Relaxed structures from a DFT study of S on As's site at the Ga core of the perfect 60° dislocation in GaAs (F-43m)

They can include metastable forms and reference structures, such as a clean host or a free molecule. Learned potentials proposed many of the starting structures, and made any amorphous part.

The defect in the dipole's cell (As287Ga288S, charge +1), relaxed in r2SCAN:
576
Lattice="18.9511 -19.7375 -0.8986 22.6495 19.7375 0.508 0 0 16.0337" pbc="T T T"
As 24.822 -0.431 -0.228
As 23.016 -3.709 0.013
Ga 18.338 -2.882 -0.001
Ga 25.32 -2.87 0.016
Ga 23.182 -6.174 0.142
As 16.102 -3.754 0.086
As 20.649 -16.86 0.21
Ga 23.03 -16.025 0.207
As 23.193 -13.558 0.236
As 25.61 -10.274 0.231
Ga 20.93 -9.454 0.223
As 20.876 -6.993 0.164
As 27.958 -6.918 0.207
Ga 16.27 -6.195 0.224
As 30.335 -3.431 0.189
Ga 16.126 -16.036 0.269
As 16.278 -13.582 0.328
Ga 25.556 -12.765 0.252
Ga 18.583 -12.741 0.266
As 18.626 -10.286 0.267
Ga 27.954 -9.438 0.271
Ga 30.296 -5.987 0.272
Ga 14.071 -9.48 0.387
As 14.014 -7.058 0.391
Ga 11.647 -3.018 0.417
As 11.139 -0.643 0.386
As 11.786 -10.289 0.512
Ga 32.872 -2.734 0.495
Ga 9.478 -6.369 0.622
As 7.163 -7.049 0.726
As 9.472 -3.987 0.745
As 40.427 -0.435 0.664
As 33.501 -0.315 0.739
Ga 35.913 0.446 0.694
As 36.463 2.867 0.839
Ga 5.17 -2.86 0.876
Ga 1.202 0.444 1.048
Ga 32.14 3.972 1.01
Ga 34.447 7.044 0.962
As 5.71 -0.443 1.073
Ga 8.138 0.329 1.067
As 8.826 2.743 1.139
As 29.903 3.112 1.146
As 32.133 6.36 1.062
Ga 27.569 7.074 1.241
Ga 29.816 10.283 1.164
Ga 11.358 3.449 1.265
As 11.316 6.003 1.25
Ga 13.649 6.924 1.326
As 13.655 9.447 1.275
As 27.52 9.494 1.258
Ga 15.989 10.285 1.348
Ga 25.334 13.581 1.341
Ga 25.449 3.736 1.413
As 18.398 6.173 1.408
As 25.319 6.184 1.353
Ga 20.709 6.948 1.404
S 20.67 9.449 1.377
Ga 22.996 10.287 1.352
As 23.007 12.735 1.381
As 16.056 12.767 1.355
Ga 18.409 13.569 1.398
As 25.498 16.034 1.42
As 14.45 -0.539 1.545
As 16.259 2.845 1.463
As 23.21 2.863 1.505
Ga 18.565 3.686 1.493
As 18.62 16.026 1.459
Ga 20.997 16.868 1.466
Ga 16.68 0.389 1.669
Ga 23.619 0.417 1.734
As 21.364 -0.442 1.75
As 28.274 -0.356 1.774
As 19.521 -3.718 2.025
Ga 21.796 -2.885 1.987
As 26.604 -3.655 2.064
Ga 14.936 -2.928 2.072
Ga 28.947 -2.769 2.122
Ga 30.269 0.905 2.068
Ga 19.541 -16.022 2.223
Ga 22.043 -12.734 2.241
As 22.096 -10.269 2.229
Ga 24.425 -9.454 2.225
As 17.423 -7.015 2.228
As 24.39 -6.977 2.162
Ga 19.7 -6.174 2.16
Ga 26.715 -6.136 2.187
As 17.203 -16.883 2.26
As 19.713 -13.564 2.263
Ga 15.184 -12.73 2.346
As 29.121 -10.316 2.294
Ga 17.486 -9.461 2.277
As 31.474 -6.883 2.308
As 15.201 -10.296 2.376
Ga 12.874 -6.263 2.412
As 12.753 -3.85 2.4
Ga 10.641 -9.52 2.539
Ga 33.846 -6.114 2.456
As 34.012 -3.632 2.506
As 10.616 -7.122 2.598
Ga 36.448 -2.86 2.571
As 36.97 -0.432 2.688
Ga 39.354 0.422 2.678
Ga 6.077 -6.206 2.754
Ga 8.462 -3.096 2.791
Ga 32.571 0.733 2.788
As 6.158 -3.776 2.856
Ga 35.465 3.789 2.864
As 35.542 6.211 2.945
As 2.273 -0.415 3.045
As 33.172 3.088 2.983
As 9.049 -0.728 3.094
Ga 4.654 0.437 3.075
As 5.209 2.864 3.107
Ga 7.657 3.621 3.138
Ga 30.999 7.117 3.089
As 30.963 9.518 3.146
Ga 28.763 3.905 3.168
As 7.763 6.113 3.162
As 28.719 6.312 3.229
Ga 10.14 6.891 3.234
As 12.669 2.704 3.308
As 17.184 9.435 3.344
Ga 12.486 10.324 3.26
Ga 26.387 10.311 3.269
As 26.423 12.743 3.33
Ga 13.148 0.232 3.428
As 26.599 2.914 3.424
Ga 14.987 3.633 3.425
As 14.875 6.122 3.355
As 21.883 6.179 3.419
Ga 17.198 6.958 3.411
Ga 24.172 6.998 3.361
As 24.092 9.447 3.353
Ga 19.492 10.277 3.407
As 19.581 12.73 3.381
Ga 21.908 13.574 3.405
Ga 24.437 16.892 3.441
As 19.764 2.858 3.523
Ga 22.033 3.702 3.487
As 22.098 16.027 3.46
As 17.9 -0.446 3.721
Ga 20.16 0.405 3.714
Ga 27.043 0.497 3.726
As 24.823 -0.432 3.781
As 23.016 -3.71 4.022
Ga 18.338 -2.883 4.008
Ga 25.32 -2.871 4.025
As 16.102 -3.755 4.094
As 20.649 -16.86 4.218
Ga 23.03 -16.025 4.215
As 23.193 -13.558 4.245
As 25.61 -10.274 4.24
Ga 20.93 -9.454 4.232
As 20.876 -6.993 4.172
As 27.959 -6.918 4.216
Ga 16.27 -6.196 4.232
Ga 23.182 -6.174 4.151
As 30.336 -3.432 4.198
Ga 16.126 -16.036 4.278
As 16.278 -13.582 4.336
Ga 25.557 -12.766 4.26
Ga 18.583 -12.742 4.275
As 18.625 -10.286 4.276
Ga 27.955 -9.438 4.28
Ga 30.297 -5.988 4.282
Ga 14.071 -9.48 4.395
As 14.013 -7.058 4.399
Ga 11.646 -3.019 4.425
As 11.139 -0.644 4.393
As 11.785 -10.289 4.521
Ga 32.873 -2.734 4.504
Ga 9.476 -6.37 4.629
As 7.161 -7.049 4.734
As 40.428 -0.437 4.672
As 33.501 -0.315 4.749
Ga 35.913 0.446 4.704
As 9.471 -3.987 4.753
As 36.462 2.867 4.848
Ga 5.174 -2.854 4.886
Ga 32.139 3.972 5.019
Ga 34.447 7.043 4.971
As 5.712 -0.439 5.082
Ga 8.139 0.331 5.076
Ga 1.202 0.443 5.056
As 8.826 2.744 5.147
As 32.132 6.36 5.071
As 29.903 3.113 5.156
Ga 27.563 7.077 5.248
Ga 29.808 10.282 5.169
Ga 11.359 3.45 5.274
As 11.317 6.003 5.258
Ga 13.65 6.924 5.337
As 13.667 9.447 5.278
As 27.509 9.496 5.261
Ga 25.444 3.74 5.421
As 18.4 6.147 5.421
As 25.314 6.187 5.365
Ga 20.701 6.974 5.422
As 20.68 9.436 5.376
Ga 16.01 10.279 5.359
Ga 22.977 10.294 5.371
As 23.031 12.744 5.395
As 16.063 12.763 5.361
Ga 18.422 13.549 5.407
Ga 25.337 13.596 5.353
As 25.505 16.044 5.43
As 16.249 2.831 5.472
As 23.206 2.867 5.51
Ga 18.549 3.678 5.504
As 18.624 16.014 5.461
Ga 20.997 16.866 5.476
As 14.446 -0.547 5.553
Ga 16.674 0.381 5.678
Ga 23.617 0.422 5.739
As 21.363 -0.442 5.759
As 28.273 -0.356 5.783
As 19.521 -3.718 6.034
Ga 21.795 -2.885 5.996
As 26.604 -3.656 6.073
Ga 14.934 -2.933 6.081
Ga 28.947 -2.769 6.131
Ga 30.268 0.905 6.078
Ga 19.541 -16.023 6.231
Ga 22.043 -12.734 6.25
As 22.096 -10.269 6.238
Ga 24.426 -9.454 6.234
As 17.422 -7.015 6.236
As 24.391 -6.977 6.171
Ga 19.7 -6.174 6.168
Ga 26.716 -6.136 6.196
As 17.203 -16.884 6.268
As 19.713 -13.565 6.271
As 29.125 -10.316 6.301
Ga 17.485 -9.461 6.285
As 31.477 -6.884 6.315
Ga 15.183 -12.73 6.355
As 15.2 -10.296 6.384
Ga 12.872 -6.266 6.421
As 12.75 -3.853 6.408
Ga 10.637 -9.521 6.546
Ga 33.851 -6.118 6.464
As 34.014 -3.635 6.513
As 10.614 -7.123 6.606
Ga 36.452 -2.867 6.576
As 36.972 -0.437 6.693
Ga 39.355 0.421 6.685
Ga 6.077 -6.205 6.763
Ga 8.463 -3.095 6.8
Ga 32.571 0.733 6.797
As 6.16 -3.775 6.864
Ga 35.465 3.788 6.873
As 33.172 3.088 6.992
As 35.541 6.21 6.954
As 9.05 -0.728 7.102
As 2.273 -0.413 7.055
Ga 4.654 0.438 7.084
As 5.209 2.865 7.115
Ga 7.657 3.621 7.146
Ga 30.996 7.118 7.097
Ga 28.76 3.906 7.176
As 7.763 6.113 7.17
As 28.716 6.314 7.236
Ga 10.141 6.891 7.242
As 30.959 9.518 7.152
As 12.667 2.703 7.317
Ga 12.492 10.323 7.265
Ga 26.394 10.311 7.288
As 26.427 12.744 7.338
Ga 13.147 0.231 7.435
As 26.596 2.916 7.432
Ga 14.984 3.632 7.433
As 14.875 6.121 7.364
As 21.881 6.16 7.424
Ga 17.198 6.964 7.411
Ga 24.159 7.008 7.371
As 17.179 9.442 7.371
As 24.112 9.457 7.36
Ga 19.5 10.27 7.387
As 19.574 12.731 7.407
Ga 21.902 13.572 7.408
Ga 24.436 16.894 7.45
As 19.763 2.855 7.531
Ga 22.035 3.7 7.502
As 22.098 16.026 7.47
As 17.898 -0.449 7.729
Ga 20.156 0.406 7.723
Ga 27.041 0.498 7.734
As 24.821 -0.43 7.788
As 23.016 -3.709 8.03
Ga 18.336 -2.884 8.016
Ga 25.319 -2.869 8.032
As 16.101 -3.757 8.103
As 20.649 -16.859 8.227
Ga 23.03 -16.024 8.224
As 25.613 -10.274 8.248
Ga 20.93 -9.454 8.24
As 20.876 -6.993 8.181
As 27.96 -6.918 8.224
Ga 16.269 -6.197 8.241
Ga 23.181 -6.173 8.159
As 30.337 -3.432 8.206
Ga 16.126 -16.037 8.286
As 16.278 -13.583 8.344
As 23.194 -13.558 8.253
Ga 25.557 -12.765 8.269
Ga 18.583 -12.742 8.283
As 18.625 -10.287 8.284
Ga 27.959 -9.438 8.288
Ga 30.299 -5.989 8.289
Ga 14.068 -9.481 8.403
As 14.012 -7.059 8.407
Ga 11.646 -3.02 8.434
As 11.139 -0.645 8.402
As 11.782 -10.289 8.529
Ga 32.876 -2.736 8.512
Ga 9.477 -6.369 8.638
As 7.163 -7.048 8.743
As 40.428 -0.435 8.681
Ga 35.915 0.44 8.711
As 9.472 -3.987 8.762
As 33.502 -0.317 8.756
Ga 5.174 -2.854 8.893
As 36.463 2.863 8.856
Ga 32.138 3.973 9.027
Ga 34.445 7.043 8.979
As 5.712 -0.439 9.09
Ga 8.138 0.331 9.084
Ga 1.202 0.444 9.065
As 32.13 6.361 9.079
As 8.825 2.744 9.156
As 29.9 3.115 9.164
Ga 29.814 10.283 9.182
Ga 11.357 3.448 9.282
As 11.315 6.002 9.267
Ga 13.648 6.923 9.343
Ga 27.561 7.078 9.258
As 13.659 9.446 9.292
As 27.52 9.497 9.275
Ga 25.443 3.743 9.43
As 18.402 6.15 9.424
As 25.312 6.189 9.37
Ga 20.704 6.982 9.42
As 20.668 9.444 9.393
Ga 15.998 10.277 9.365
Ga 22.971 10.287 9.368
As 23.03 12.741 9.398
As 16.063 12.762 9.371
Ga 18.42 13.56 9.414
Ga 25.335 13.595 9.358
As 25.505 16.044 9.437
As 16.249 2.831 9.479
As 23.208 2.861 9.522
Ga 18.549 3.682 9.508
As 18.622 16.021 9.475
Ga 20.996 16.868 9.483
As 14.445 -0.547 9.561
Ga 16.673 0.381 9.685
Ga 23.617 0.42 9.75
As 21.362 -0.442 9.767
As 28.272 -0.355 9.79
As 19.52 -3.719 10.042
Ga 21.794 -2.885 10.004
As 26.603 -3.654 10.081
Ga 14.933 -2.933 10.089
Ga 28.947 -2.768 10.138
Ga 30.268 0.907 10.084
Ga 19.541 -16.023 10.24
As 22.096 -10.269 10.246
Ga 24.426 -9.453 10.242
As 17.422 -7.016 10.245
As 24.39 -6.977 10.179
Ga 19.7 -6.174 10.177
Ga 26.715 -6.135 10.204
As 17.203 -16.884 10.277
As 19.713 -13.565 10.28
Ga 22.043 -12.734 10.258
As 29.124 -10.316 10.313
Ga 17.485 -9.462 10.293
As 31.477 -6.884 10.326
Ga 15.183 -12.73 10.363
As 15.199 -10.296 10.392
Ga 12.872 -6.266 10.43
As 12.75 -3.853 10.417
Ga 33.851 -6.118 10.47
As 34.014 -3.635 10.524
Ga 10.638 -9.521 10.558
As 10.614 -7.123 10.616
Ga 36.452 -2.867 10.589
As 36.972 -0.437 10.706
Ga 39.355 0.421 10.695
Ga 6.078 -6.204 10.771
Ga 8.463 -3.095 10.809
Ga 32.57 0.733 10.804
As 6.16 -3.775 10.872
Ga 35.465 3.788 10.879
As 33.172 3.087 10.999
As 35.541 6.21 10.96
As 9.051 -0.728 11.111
As 2.273 -0.413 11.063
Ga 4.654 0.438 11.093
As 5.209 2.865 11.124
Ga 30.996 7.118 11.107
Ga 7.657 3.621 11.155
Ga 28.76 3.907 11.186
As 7.763 6.113 11.179
As 28.716 6.315 11.245
As 30.959 9.519 11.166
As 12.667 2.702 11.325
Ga 10.141 6.891 11.251
Ga 12.492 10.323 11.277
Ga 26.395 10.311 11.295
As 26.428 12.744 11.344
Ga 13.147 0.231 11.443
As 26.596 2.916 11.44
Ga 14.984 3.632 11.439
As 14.875 6.121 11.37
As 21.881 6.16 11.427
Ga 17.199 6.964 11.41
Ga 24.159 7.008 11.377
As 17.179 9.442 11.378
As 24.112 9.457 11.362
Ga 19.5 10.27 11.399
As 19.574 12.731 11.415
Ga 21.902 13.572 11.407
As 19.763 2.855 11.536
Ga 22.034 3.702 11.51
As 22.099 16.026 11.477
Ga 24.436 16.894 11.456
As 17.898 -0.449 11.737
Ga 20.156 0.406 11.729
Ga 27.041 0.499 11.742
As 24.82 -0.428 11.799
As 23.016 -3.709 12.038
Ga 18.336 -2.884 12.024
Ga 25.319 -2.868 12.041
As 16.101 -3.757 12.111
As 20.649 -16.86 12.236
Ga 23.03 -16.025 12.232
Ga 20.93 -9.454 12.248
As 20.876 -6.993 12.189
As 27.958 -6.918 12.232
Ga 16.269 -6.197 12.249
Ga 23.181 -6.173 12.167
As 30.336 -3.431 12.214
Ga 16.126 -16.036 12.294
As 23.193 -13.558 12.262
Ga 25.557 -12.765 12.277
Ga 18.583 -12.742 12.291
As 18.625 -10.286 12.292
As 25.61 -10.274 12.256
Ga 27.954 -9.437 12.296
Ga 30.297 -5.987 12.297
As 16.278 -13.582 12.353
Ga 14.071 -9.481 12.412
As 14.013 -7.059 12.416
Ga 11.646 -3.02 12.442
As 11.139 -0.645 12.411
As 11.785 -10.289 12.537
Ga 32.873 -2.734 12.519
Ga 9.476 -6.37 12.647
As 40.428 -0.437 12.69
Ga 35.913 0.445 12.719
As 7.161 -7.049 12.752
As 9.471 -3.988 12.771
As 33.5 -0.315 12.764
Ga 5.175 -2.854 12.901
As 36.463 2.867 12.864
Ga 32.139 3.971 13.035
Ga 34.447 7.043 12.986
As 5.712 -0.439 13.099
Ga 8.139 0.331 13.093
Ga 1.202 0.443 13.073
As 32.132 6.36 13.086
As 8.826 2.744 13.164
As 29.903 3.112 13.171
Ga 29.809 10.283 13.194
Ga 11.359 3.449 13.291
As 11.317 6.003 13.276
Ga 13.65 6.924 13.35
Ga 27.563 7.078 13.267
As 13.666 9.447 13.306
As 27.511 9.497 13.289
Ga 25.445 3.741 13.439
As 18.4 6.148 13.427
As 25.314 6.188 13.376
Ga 20.701 6.975 13.419
As 20.681 9.437 13.411
Ga 16.01 10.279 13.372
Ga 22.978 10.294 13.366
As 23.031 12.745 13.401
As 16.063 12.763 13.382
Ga 18.422 13.55 13.42
Ga 25.338 13.596 13.362
As 25.506 16.044 13.444
As 16.25 2.832 13.486
As 23.205 2.87 13.534
Ga 18.55 3.679 13.513
As 18.624 16.014 13.489
Ga 20.997 16.866 13.49
As 14.446 -0.546 13.57
Ga 16.674 0.381 13.693
As 21.363 -0.441 13.775
As 28.273 -0.355 13.798
Ga 23.616 0.425 13.761
Ga 21.795 -2.884 14.012
As 19.521 -3.717 14.051
As 26.603 -3.655 14.089
Ga 14.934 -2.932 14.097
Ga 28.946 -2.769 14.146
Ga 30.268 0.905 14.094
Ga 19.541 -16.022 14.248
As 24.39 -6.977 14.187
Ga 19.7 -6.173 14.185
Ga 26.715 -6.135 14.212
As 17.203 -16.883 14.285
As 19.713 -13.564 14.288
Ga 22.043 -12.734 14.267
As 22.095 -10.269 14.255
As 29.12 -10.316 14.319
Ga 17.486 -9.461 14.302
Ga 24.425 -9.453 14.25
As 17.422 -7.015 14.253
As 31.474 -6.883 14.333
Ga 15.184 -12.73 14.371
As 15.201 -10.296 14.401
Ga 12.873 -6.265 14.438
As 12.751 -3.853 14.426
Ga 33.846 -6.114 14.477
As 34.012 -3.632 14.531
Ga 10.641 -9.521 14.564
As 10.615 -7.123 14.624
Ga 36.448 -2.86 14.594
As 36.97 -0.432 14.712
Ga 39.354 0.422 14.703
Ga 6.078 -6.206 14.781
Ga 8.463 -3.096 14.817
Ga 32.57 0.734 14.813
As 6.158 -3.776 14.88
Ga 35.465 3.789 14.888
As 33.172 3.088 15.007
As 35.542 6.211 14.969
As 9.051 -0.728 15.119
As 2.274 -0.414 15.072
Ga 4.654 0.437 15.101
As 5.209 2.864 15.133
Ga 30.999 7.117 15.114
Ga 7.657 3.621 15.163
Ga 28.763 3.904 15.193
As 7.763 6.113 15.187
As 30.963 9.517 15.172
As 12.67 2.704 15.334
As 28.719 6.312 15.252
Ga 10.14 6.891 15.259
Ga 12.486 10.324 15.282
Ga 26.388 10.312 15.313
As 26.599 2.914 15.447
Ga 14.988 3.634 15.447
As 14.876 6.123 15.38
As 21.883 6.181 15.432
Ga 17.2 6.959 15.412
Ga 24.173 6.999 15.388
As 17.186 9.437 15.406
As 24.092 9.448 15.368
Ga 19.495 10.284 15.379
As 19.582 12.734 15.441
As 26.424 12.743 15.352
Ga 21.91 13.576 15.41
Ga 13.149 0.232 15.453
As 19.763 2.858 15.544
Ga 22.033 3.704 15.528
As 22.099 16.027 15.486
Ga 24.438 16.893 15.464
As 17.9 -0.446 15.746
Ga 20.159 0.406 15.739
Ga 27.043 0.496 15.751
